Relaxed surfaces of HoCoSi (Pnma)

Miller indices refer to the conventional cell with roughly a = 6.9 Å, b = 4.2 Å, c = 6.8 Å. A slab's termination, or an adsorbate's site, needn't be the most stable one. Unless it was free, the lattice is the bulk crystal's, which may come from another functional.

A (101) slab (8 Co, 8 Ho and 8 Si atoms), relaxed in RPBE:
24
Lattice="4.1728 0 0 0 9.8644 0 0 0 23.4338" pbc="T T F"
Ho 3.13 1.313 7.709
Ho 1.043 6.031 7.751
Si 3.13 8.182 7.876
Co 1.043 3.119 8.504
Si 3.13 4.165 8.725
Co 1.043 8.656 8.829
Co 3.13 6.569 9.592
Si 1.043 1.194 9.716
Co 3.13 2.293 10.328
Si 1.043 7.211 10.686
Ho 3.13 9.253 10.737
Ho 1.043 4.225 10.855
Ho 3.13 6.257 12.579
Ho 1.043 1.229 12.697
Si 3.13 3.271 12.748
Co 1.043 8.189 13.106
Si 3.13 9.288 13.718
Co 1.043 3.913 13.842
Co 3.13 1.826 14.605
Si 1.043 6.317 14.709
Co 3.13 7.363 14.93
Si 1.043 2.3 15.557
Ho 3.13 4.451 15.682
Ho 1.043 9.169 15.725

A (101) slab with C added as an adsorbate (1 C, 16 Co, 16 Ho and 16 Si atoms), relaxed in RPBE with the first 24 atoms held:
49
Lattice="8.3456 0 0 0 9.8644 0 0 0 23.4338" pbc="T T F"
Ho 3.13 1.313 6.459
Ho 7.302 1.313 6.459
Ho 1.043 6.031 6.501
Ho 5.216 6.031 6.501
Si 3.13 8.182 6.626
Si 7.302 8.182 6.626
Co 1.043 3.119 7.254
Co 5.216 3.119 7.254
Si 3.13 4.165 7.475
Si 7.302 4.165 7.475
Co 1.043 8.656 7.579
Co 5.216 8.656 7.579
Co 3.13 6.569 8.342
Co 7.302 6.569 8.342
Si 1.043 1.194 8.466
Si 5.216 1.194 8.466
Co 3.13 2.293 9.078
Co 7.302 2.293 9.078
Si 1.043 7.211 9.436
Si 5.216 7.211 9.436
Ho 3.13 9.253 9.487
Ho 7.302 9.253 9.487
Ho 1.043 4.225 9.605
Ho 5.216 4.225 9.605
Ho 7.3 6.249 11.297
Ho 3.129 6.276 11.344
Ho 5.221 1.24 11.441
Ho 1.045 1.228 11.451
Si 3.122 3.285 11.514
Si 7.304 3.278 11.512
Co 5.202 8.207 11.837
Co 1.049 8.168 11.855
Si 3.143 9.316 12.477
Si 7.308 9.298 12.456
Co 1.052 3.92 12.611
Co 5.201 3.935 12.593
Co 3.13 1.817 13.358
Co 7.293 1.835 13.368
Si 0.964 6.236 13.436
Si 5.257 6.296 13.415
Co 7.295 7.375 13.636
Co 3.266 7.427 13.784
Si 1.043 2.28 14.309
Si 5.198 2.317 14.302
Ho 7.278 4.438 14.466
Ho 0.986 9.109 14.512
Ho 5.277 9.202 14.469
Ho 3.069 4.478 14.563
C 2.156 6.677 14.912

A (101) slab with C added as an adsorbate (1 C, 16 Co, 16 Ho and 16 Si atoms), relaxed in RPBE with the first 24 atoms held:
49
Lattice="8.3456 0 0 0 9.8644 0 0 0 23.4338" pbc="T T F"
Ho 3.13 1.313 6.459
Ho 7.302 1.313 6.459
Ho 1.043 6.031 6.501
Ho 5.216 6.031 6.501
Si 3.13 8.182 6.626
Si 7.302 8.182 6.626
Co 1.043 3.119 7.254
Co 5.216 3.119 7.254
Si 3.13 4.165 7.475
Si 7.302 4.165 7.475
Co 1.043 8.656 7.579
Co 5.216 8.656 7.579
Co 3.13 6.569 8.342
Co 7.302 6.569 8.342
Si 1.043 1.194 8.466
Si 5.216 1.194 8.466
Co 3.13 2.293 9.078
Co 7.302 2.293 9.078
Si 1.043 7.211 9.436
Si 5.216 7.211 9.436
Ho 3.13 9.253 9.487
Ho 7.302 9.253 9.487
Ho 1.043 4.225 9.605
Ho 5.216 4.225 9.605
Ho 3.229 6.278 11.308
Ho 7.203 6.278 11.308
Ho 1.043 1.211 11.439
Ho 5.216 1.212 11.471
Si 3.143 3.255 11.462
Si 7.289 3.255 11.462
Co 1.043 8.126 11.898
Co 5.216 8.195 11.947
Co 1.043 3.829 12.506
Si 3.093 9.278 12.528
Si 7.339 9.278 12.528
Co 5.216 3.94 12.565
Si 1.043 5.981 13.057
Co 3.118 1.851 13.361
Co 7.314 1.851 13.361
Si 5.216 6.366 13.525
Co 2.848 7.374 13.82
Co 7.584 7.374 13.82
Si 5.216 2.314 14.31
Si 1.043 2.517 14.353
C 1.043 7.331 14.396
Ho 3.192 4.459 14.454
Ho 7.24 4.459 14.454
Ho 5.216 9.18 14.489
Ho 1.043 9.642 14.605

A (101) slab with C added as an adsorbate (1 C, 16 Co, 16 Ho and 16 Si atoms), relaxed in RPBE with the first 24 atoms held:
49
Lattice="8.3456 0 0 0 9.8644 0 0 0 23.4338" pbc="T T F"
Ho 3.13 1.313 6.459
Ho 7.302 1.313 6.459
Ho 1.043 6.031 6.501
Ho 5.216 6.031 6.501
Si 3.13 8.182 6.626
Si 7.302 8.182 6.626
Co 1.043 3.119 7.254
Co 5.216 3.119 7.254
Si 3.13 4.165 7.475
Si 7.302 4.165 7.475
Co 1.043 8.656 7.579
Co 5.216 8.656 7.579
Co 3.13 6.569 8.342
Co 7.302 6.569 8.342
Si 1.043 1.194 8.466
Si 5.216 1.194 8.466
Co 3.13 2.293 9.078
Co 7.302 2.293 9.078
Si 1.043 7.211 9.436
Si 5.216 7.211 9.436
Ho 3.13 9.253 9.487
Ho 7.302 9.253 9.487
Ho 1.043 4.225 9.605
Ho 5.216 4.225 9.605
Ho 5.216 1.243 11.441
Ho 1.043 1.26 11.444
Ho 3.068 6.261 11.382
Ho 7.364 6.261 11.382
Si 3.123 3.283 11.523
Si 7.309 3.283 11.523
Co 1.043 8.285 11.819
Co 5.216 8.208 11.856
Co 5.216 3.908 12.541
Co 1.043 4.029 12.499
Si 3.135 9.303 12.472
Si 7.297 9.303 12.472
Co 3.137 1.796 13.362
Co 7.295 1.796 13.362
Si 5.216 6.382 13.42
Co 3.114 7.376 13.688
Co 7.318 7.376 13.688
Si 1.043 6.23 13.819
Si 5.216 2.25 14.271
Si 1.043 2.506 14.292
Ho 1.043 9.29 14.43
Ho 5.216 9.162 14.482
C 1.043 4.412 14.574
Ho 3.306 4.5 14.578
Ho 7.126 4.5 14.578

A (201) slab (16 Co, 16 Ho and 16 Si atoms, net moment 0.7 μB), relaxed in r2SCAN:
48
Lattice="4.1893 0 0 0 15.2685 0 0 0 27.568" pbc="T T F"
Si 3.142 0.083 7.835
Ho 1.047 13.272 8.295
Si 1.047 3.136 8.507
Co 1.047 0.71 8.619
Ho 1.047 5.958 8.599
Co 3.142 4.313 9.121
Ho 3.142 9.001 9.589
Si 3.142 11.927 9.834
Co 1.047 10.868 9.916
Co 3.142 14.311 9.923
Ho 3.142 1.916 10.056
Si 3.142 6.118 10.645
Si 1.047 15.254 10.746
Ho 1.047 4.151 11.401
Co 1.047 6.949 11.438
Si 1.047 9.375 11.597
Ho 1.047 12.497 11.849
Co 3.142 10.592 11.884
Co 1.047 1.504 12.688
Ho 3.142 14.897 12.738
Si 3.142 2.697 12.912
Co 3.142 5.179 12.93
Ho 3.142 7.999 13.044
Si 1.047 6.107 13.706
Si 3.142 12.086 13.862
Ho 1.047 10.194 14.524
Co 1.047 13.014 14.638
Si 1.047 0.228 14.656
Ho 1.047 3.296 14.83
Co 3.142 1.42 14.88
Ho 3.142 5.696 15.719
Co 1.047 7.601 15.684
Si 3.142 8.818 15.971
Co 3.142 11.244 16.13
Ho 3.142 14.042 16.167
Si 3.142 2.939 16.822
Si 1.047 12.075 16.923
Ho 1.047 1.008 17.512
Co 1.047 3.882 17.645
Si 1.047 6.266 17.734
Co 3.142 7.325 17.652
Ho 1.047 9.192 17.979
Co 1.047 13.88 18.447
Co 3.142 2.215 18.949
Ho 3.142 12.235 18.969
Si 3.142 15.057 19.061
Ho 3.142 4.921 19.273
Si 1.047 2.842 19.733
